Relaxed structures from a DFT study of an O vacancy near the interface of amorphous HfO2 on amorphous InGaZn4O7

They can include metastable forms and reference structures, such as a clean host or a free molecule. Learned potentials proposed many of the starting structures, and made any amorphous part.

A periodic cell (Ga22Hf80In22O313Zn88, charge +1, net moment 1 μB), relaxed in HSE06:
525
Lattice="11 11 0 -11 11 0 0 0 26.5684" pbc="T T T"
O -6.595 8.632 0.093
O 4.409 8.623 0.098
O 2.962 6.489 0.634
O -0.049 7.135 0.552
O 2.95 17.508 0.637
O -0.038 18.131 0.553
In 1.47 2.562 0.83
In 1.461 13.54 0.841
O -4.224 8.998 0.891
O 6.796 8.976 0.883
O -1.288 9.513 0.886
O -1.273 20.513 0.894
Zn 0.163 10.797 1.033
Zn 0.149 21.831 1.017
Zn -3.686 7.125 1.087
Zn -3.657 18.103 1.09
O -4.87 5.576 1.315
Zn -8.166 8.42 1.322
Zn 2.856 8.386 1.344
O -4.829 16.545 1.308
Zn -5.147 12.838 1.442
Zn 5.867 12.822 1.423
O 1.294 4.517 1.471
O -9.16 9.999 1.499
O 1.859 9.968 1.5
In -3.017 10.546 1.544
In 7.99 10.535 1.53
O -5.856 11.017 1.477
O 5.16 10.994 1.482
O 1.323 15.505 1.471
Zn 4.397 5.97 1.934
O -0.162 1.64 1.961
O -0.147 12.599 1.998
Zn 4.38 17.054 1.964
Zn -7.698 11.116 2.135
Zn 3.319 11.078 2.147
Zn -0.833 7.936 2.183
O 7.773 12.472 2.199
Zn -0.788 18.952 2.193
O -3.212 12.472 2.263
Zn -5.474 9.231 2.444
Zn 5.555 9.205 2.431
O -8.414 12.908 2.483
O 2.609 12.87 2.47
O -5.674 14.274 2.613
O 5.346 14.26 2.6
Ga -1.745 2.402 2.667
O -2.16 4.164 2.655
Zn -4.135 4.398 2.697
Ga -1.709 13.374 2.736
O -2.109 15.136 2.651
Zn -4.104 15.356 2.692
O -2.593 7.269 2.776
O 4.296 7.824 2.799
O -6.784 7.894 2.812
O -2.54 18.247 2.767
Zn 1.434 5.192 3.238
Zn 1.494 16.229 3.213
O 3.419 5.47 3.633
O -3.965 9.996 3.551
O 7.076 9.979 3.552
Zn 0.91 1.913 3.689
O 0.073 6.521 3.67
Zn 0.966 12.851 3.703
In 3.697 14.226 3.744
O 3.446 16.536 3.68
O 0.144 17.556 3.688
In -7.318 14.215 3.799
O -0.744 9.171 3.934
O 3.99 10.525 3.984
O -7.038 10.59 3.97
O -0.717 20.192 3.969
In -2.009 5.728 4.108
In -1.953 16.692 4.094
Zn 8.222 8.636 4.333
O -1.145 1.902 4.4
Ga 3.685 7.165 4.433
Zn -2.806 8.679 4.361
Zn 5.769 11.194 4.41
Zn -5.244 11.259 4.391
O 1.706 14.55 4.404
O 1.654 3.567 4.459
O -1.056 12.884 4.474
Ga 3.696 18.243 4.5
O -3.957 4.875 4.629
O 2.193 8.335 4.634
O -3.902 15.844 4.604
Zn -0.88 10.948 4.714
Zn 10.126 10.987 4.727
Ga 0.392 7.942 4.798
Ga 0.421 18.97 4.84
O 2.222 19.428 4.828
O 4.954 13.049 5.045
O 1.278 11.316 5.093
O -9.768 11.457 5.106
O -6.028 13.05 5.062
Ga 2.732 10.048 5.172
Ga -8.317 10.204 5.162
Zn -4.682 14.345 5.494
Zn 6.272 14.367 5.489
O -2.774 18.205 5.644
O -2.849 7.241 5.672
O -5.986 7.482 5.743
O 4.894 7.26 5.824
O -1.02 15.947 5.848
Zn -1.631 3.069 5.926
O -1.078 4.98 5.861
Zn 0.964 15.609 5.906
Zn 0.931 4.595 6.002
Zn -4.427 17.126 6.043
Zn -4.554 6.131 6.077
O -2.095 10.472 6.131
Zn -1.481 14.045 6.08
O 8.997 10.566 6.22
O 6.02 10.815 6.382
O -4.949 10.856 6.355
O 2.138 5.965 6.525
O 2.17 16.943 6.509
O -0.013 7.936 6.581
O -0.019 18.909 6.608
Ga 1.232 1.463 6.705
Zn -5.313 8.997 6.699
Ga 1.178 12.326 6.665
O 7.664 13.436 6.738
Zn -6.544 12.212 6.782
Zn 4.649 12.246 6.782
O -3.253 13.443 6.751
O 0.11 2.907 6.925
Zn 5.283 8.957 6.869
O 3.357 9.627 6.872
O -7.697 10.385 6.902
O 0.397 13.946 6.927
O 5.325 15.544 6.896
O -5.584 15.562 6.878
Ga 7.649 11.528 6.977
Ga -3.324 11.551 6.957
Zn 3.942 5.745 7.16
In -1.644 6.62 7.302
O -8.223 13.165 7.318
In -1.585 17.557 7.312
Zn -0.864 9.584 7.374
O 2.833 12.169 7.444
Zn -0.821 20.571 7.402
Zn 3.657 16.255 7.524
Zn 1.772 7.475 7.72
O 0.156 11.242 7.743
O -10.542 11.139 7.776
Zn 1.604 18.211 7.869
O -3.39 5.514 8.028
O -3.314 16.502 8.02
O -4.638 8.33 8.389
O 6.277 8.303 8.412
In -4.441 14.648 8.428
In 6.532 14.656 8.434
Ga 2.669 10.426 8.487
O -5.736 12.96 8.473
O 5.243 12.994 8.504
Zn -0.2 3.765 8.602
Ga -8.487 10.285 8.574
O -0.419 5.601 8.74
Zn 0.675 14.892 8.7
O -0.161 16.692 8.707
O 3.519 6.857 8.785
O -1.626 8.396 8.768
O -3.307 11.233 8.757
O 7.697 11.26 8.777
O -1.647 19.392 8.769
O 1.481 9.03 8.866
O 3.487 17.824 8.923
O 1.449 19.846 8.922
O 2.617 15.104 8.962
Zn 3.319 13.314 9.223
Zn -7.644 13.355 9.158
Ga 0.282 0.851 9.48
Zn -6.373 8.293 9.459
Zn -5.274 11.448 9.542
Ga 0.254 11.932 9.453
O -6.855 10.169 9.623
O 4.194 10.224 9.638
In -4.237 17.479 9.606
In -4.256 6.426 9.668
Zn 4.568 8.292 9.697
Zn 5.735 11.536 9.67
O -0.552 2.415 9.846
In -3.304 9.33 9.841
In 7.676 9.346 9.839
O -8.905 11.731 9.767
O 2.046 11.732 9.848
O -0.277 13.611 9.802
O -5.612 15.91 10.025
O 5.367 15.863 10.059
In -0.075 8.982 10.298
In 3.327 5.512 10.429
O 10.172 10.807 10.416
O -0.897 10.898 10.389
Zn 8.304 12.383 10.413
O -3.653 14.108 10.409
O 7.383 14.136 10.408
In -0.137 19.856 10.353
Ga -0.74 5.968 10.502
Zn -2.797 12.332 10.455
In 3.332 16.457 10.507
Ga -0.694 16.882 10.455
O -2.57 6.126 10.932
O -4.945 7.965 10.874
O 6.226 8.027 10.925
O -2.533 17.096 10.852
O 4.094 13.068 11.049
O -7.005 13.176 10.992
O 0.493 7.165 11.064
O -4.151 10.967 11.084
O 6.948 11.014 11.119
O 0.518 18.079 11.14
Zn 5.593 14.316 11.392
Zn -5.449 14.364 11.359
O -2.067 8.884 11.513
In -7.622 10.974 11.544
O -2.049 19.852 11.516
O 3.754 7.282 11.596
In 3.323 10.985 11.552
Zn -2.577 15.252 11.621
Zn -2.57 4.27 11.655
O -0.536 4.535 11.668
O -0.575 15.531 11.705
Zn -0.285 2.608 11.83
Zn -0.229 13.614 11.766
O -9.357 9.813 11.936
O 1.562 9.857 11.953
Zn 2.044 7.998 12.12
O 2.298 15.584 12.107
O 3.722 17.878 12.12
O 2.385 4.72 12.201
Zn 2.079 18.958 12.183
Zn -1.547 10.633 12.262
Zn 9.392 10.613 12.26
O -1.926 12.595 12.289
O 9.069 12.583 12.332
Zn -8.27 13.716 12.396
Zn 2.758 13.663 12.423
Zn -2.72 18.358 12.529
Zn -2.685 7.413 12.595
Ga -5.827 7.928 12.6
Ga 5.177 8.001 12.593
O -6.273 9.713 12.615
O 4.746 9.802 12.617
O 1.036 1.835 12.948
Zn -4.614 10.77 12.956
Zn 6.405 10.818 12.964
O 1.016 12.846 12.986
Zn 0.594 5.45 13.079
Zn 0.549 16.46 13.068
O -5.849 14.984 13.192
O 5.149 15.011 13.18
O -4.44 7.021 13.439
O 6.523 6.999 13.415
O -7.212 11.949 13.408
O 3.697 11.974 13.466
O -2.812 15.093 13.549
O -2.805 4.101 13.568
Zn 3.482 16.121 13.64
O 1.455 7.145 13.737
Zn -9.94 10.832 13.682
Zn 1.052 10.879 13.717
Zn 3.498 4.96 13.821
O -4.434 12.598 13.805
O 6.544 12.636 13.809
O 1.397 18.126 13.79
O -1.405 6.65 13.879
O -0.785 9.968 13.891
Ga -2.716 13.27 13.87
Ga 8.273 13.277 13.906
O -1.458 17.653 13.88
O -0.789 20.966 13.887
Zn -4.504 5.079 13.992
Zn -4.495 16.07 13.974
Zn -0.22 8.12 14.323
O -3.809 9.579 14.29
O 7.184 9.576 14.276
Zn -0.261 19.108 14.34
O 2.94 3.119 14.431
O 2.953 14.221 14.429
O -0.067 4.259 14.614
O 4.508 8.146 14.632
Zn -6.907 10.246 14.607
Zn 4.074 10.285 14.6
O -0.07 15.274 14.637
O -6.468 8.186 14.744
Hf -6.171 13.204 14.693
Hf 4.8 13.253 14.691
O -8.789 9.717 14.891
O 2.204 9.734 14.909
Hf 1.102 2.658 14.998
Hf 1.133 13.699 14.99
O -1.68 12.525 15.188
O 9.338 12.539 15.206
Hf -1.707 5.254 15.357
Hf 2.585 7.713 15.413
Hf -2.241 10.315 15.391
Hf 8.752 10.315 15.383
Hf -1.717 16.258 15.351
Hf 2.584 18.712 15.431
O 3.06 5.742 15.516
Hf -4.479 7.84 15.545
Hf 6.52 7.835 15.513
O 3.107 16.76 15.459
O -3.714 5.892 15.621
O -10.023 11.816 15.569
O 0.985 11.864 15.609
O -3.73 16.886 15.61
O -6.222 11.662 16.015
O 4.762 11.693 16.014
O -5.929 14.761 16.046
O 5.11 14.776 16.048
O 0.655 7.916 16.138
O -2.51 8.339 16.121
O -2.526 19.337 16.111
O -2.797 3.754 16.235
O -2.81 14.756 16.223
O 0.649 18.96 16.165
O 7.53 11.47 16.52
O -0.724 9.984 16.623
O -3.449 11.454 16.558
O -0.757 20.992 16.64
O 1.791 3.292 16.806
O 1.82 14.316 16.818
Hf -9.69 10.26 16.866
Hf 1.329 10.281 16.874
O -5.597 6.57 17.023
O 5.398 6.578 17.003
O -5.11 9.098 17.022
O 5.851 9.111 16.96
O -1.165 6.017 17.135
Hf 3.383 15.624 17.13
O -1.173 17.024 17.131
Hf 3.357 4.599 17.188
O -8.095 8.764 17.199
O 2.917 8.754 17.182
Hf -2.26 13.069 17.221
Hf 8.723 13.062 17.244
Hf -4.397 4.718 17.383
Hf -4.407 15.704 17.368
Hf -0.877 8.027 17.468
Hf -0.897 19.029 17.477
Hf -5.141 11.061 17.676
Hf 5.849 11.073 17.65
O -0.761 3.502 18.072
O -9.065 11.693 18.065
O 1.953 11.702 18.086
O -0.756 14.502 18.052
Hf -6.519 7.923 18.19
Hf 4.49 7.921 18.178
O -0.84 1.028 18.293
O -0.845 12.023 18.294
O -3.757 13.846 18.321
O 7.243 13.88 18.34
O 2.983 17.222 18.318
O 2.996 6.223 18.352
Hf 0.896 2.291 18.516
Hf 0.906 13.301 18.513
O -6.107 15.253 18.509
O 4.886 15.263 18.501
O 0.362 9.375 18.636
O -3.308 5.821 18.75
O -3.32 16.792 18.731
O 0.326 20.391 18.652
O -2.225 8.656 18.921
O -2.258 19.665 18.911
O -6.266 9.874 18.969
O 4.76 9.871 18.959
O -3.508 11.27 19.019
O 7.515 11.314 18.976
O 2.333 3.799 19.182
Hf -1.439 5.095 19.193
O -5.908 12.479 19.212
O 5.089 12.482 19.196
O 2.321 14.796 19.21
Hf -1.451 16.085 19.184
O 0.307 6.846 19.335
O 0.307 17.86 19.332
Hf -1.64 10.599 19.569
Hf 9.364 10.6 19.566
O -5.361 7.418 19.832
O 5.64 7.418 19.831
Hf 1.851 5.671 20.094
Hf -6.81 14.215 20.101
Hf 4.184 14.222 20.085
Hf 1.853 16.675 20.075
Hf -3.331 7.671 20.281
Hf 7.664 7.682 20.291
Hf -3.794 12.973 20.312
Hf 7.208 12.986 20.315
O -2.351 3.633 20.386
Hf 1.073 8.758 20.375
O -2.349 14.618 20.368
Hf 1.07 19.761 20.375
O 0.632 1.995 20.519
Hf 4.358 10.964 20.542
O 0.628 12.992 20.517
O 2.75 7.557 20.645
O -8.603 10.303 20.572
O 2.402 10.296 20.567
Hf -6.645 10.961 20.557
O 2.76 18.564 20.615
O -0.05 4.663 20.733
O -0.058 15.669 20.726
O -2.017 12.112 20.844
O 8.985 12.119 20.837
O -2.008 6.393 20.93
O -2.014 17.392 20.915
O -0.121 10.329 21.045
O -5.099 14.404 21.104
O 5.892 14.405 21.106
O -0.123 21.334 21.051
O 3.557 4.963 21.197
O -7.671 12.657 21.176
O 3.332 12.654 21.172
O 3.567 15.986 21.185
O -2.646 9.505 21.284
O 8.354 9.51 21.275
O -4.842 11.511 21.429
O 6.164 11.507 21.409
Hf -0.989 2.731 21.569
Hf -0.992 13.726 21.569
Hf -6.305 7.38 21.664
Hf 4.696 7.386 21.668
Hf -9.421 11.71 21.835
Hf 1.582 11.706 21.829
O -6.278 9.434 21.888
O 4.721 9.44 21.881
O -4.281 7.969 22.146
O -0.044 7.976 22.07
O -0.048 18.978 22.067
O 6.719 7.98 22.151
O 1.401 5.933 22.32
O 1.403 16.942 22.309
Hf -0.771 16.883 22.443
Hf -0.776 5.886 22.46
O -5.263 5.882 22.645
O 5.747 5.885 22.636
Hf -4.387 10.023 22.694
Hf 6.604 10.033 22.696
O -3.141 13.534 22.655
O 7.849 13.529 22.658
Hf -1.108 9.857 22.844
Hf -1.108 20.863 22.848
O -0.157 1.15 22.945
O -0.152 12.153 22.938
O 1.728 3.25 22.958
O -9.388 9.723 23.004
O 1.621 9.722 23.004
O 1.743 14.265 22.968
Hf -4.455 15.07 22.958
Hf 6.54 15.068 22.961
Hf 2.947 4.67 23.144
Hf 2.96 15.689 23.134
O -0.702 3.938 23.197
O -0.693 14.939 23.192
O -2.723 5.489 23.43
O 3.568 7.287 23.356
O -2.717 16.491 23.419
O 3.56 18.283 23.352
Hf 1.536 7.705 23.463
O -2.711 10.882 23.543
O 8.286 10.887 23.536
Hf 1.529 18.707 23.463
O -6.376 14.488 23.622
O 4.622 14.489 23.627
O -2.163 8.271 23.785
O -8.626 11.994 23.767
O 2.36 11.998 23.772
O -2.162 19.277 23.79
Hf -3.883 7.077 24.087
Hf -3.877 18.076 24.085
O -5.27 11.608 24.231
O 5.726 11.601 24.217
Hf 0.536 2.474 24.483
O -0.039 6.725 24.487
O -4.936 8.896 24.478
O 6.058 8.889 24.477
Hf 0.547 13.471 24.481
O -0.036 17.724 24.486
Hf -3.233 12.508 24.628
Hf 7.759 12.509 24.625
O -0.219 9.673 24.741
O -0.22 20.676 24.745
Hf -6.936 12.891 24.844
Hf 4.056 12.891 24.843
Zn -1.864 4.14 24.89
O 2.459 5.692 24.852
O -3.815 14.576 24.947
Zn -1.853 15.139 24.884
O 2.463 16.688 24.855
Hf -9.16 10.445 24.982
Hf 1.839 10.438 24.986
O 7.176 14.578 24.954
O -1.461 2.108 25.1
O -1.452 13.107 25.093
O -5.397 6.127 25.247
O 5.609 6.124 25.244
O 2.153 8.419 25.278
O 2.152 19.425 25.275
Hf -7.082 7.17 25.445
Hf 3.923 7.165 25.443
O 2.4 2.92 25.576
Hf -1.154 8.106 25.643
O 2.398 13.907 25.592
Hf -1.147 19.101 25.644
O -0.007 4.112 25.741
O -7.337 11.033 25.742
O 3.666 11.028 25.736
O -0.003 15.106 25.745
O -2.812 7.005 25.908
O -2.799 17.991 25.901
O 0.827 0.901 26.029
Hf -5.431 10.204 26.026
Hf 5.567 10.194 26.021
O 0.826 11.887 26.042
Zn -5.08 15.407 26.239
Zn 5.9 15.413 26.246
O -3.699 11.383 26.281
O 7.3 11.36 26.262
Hf 1.086 5.663 26.391
O -5.896 13.622 26.37
O 5.105 13.615 26.367
Hf 1.092 16.654 26.391
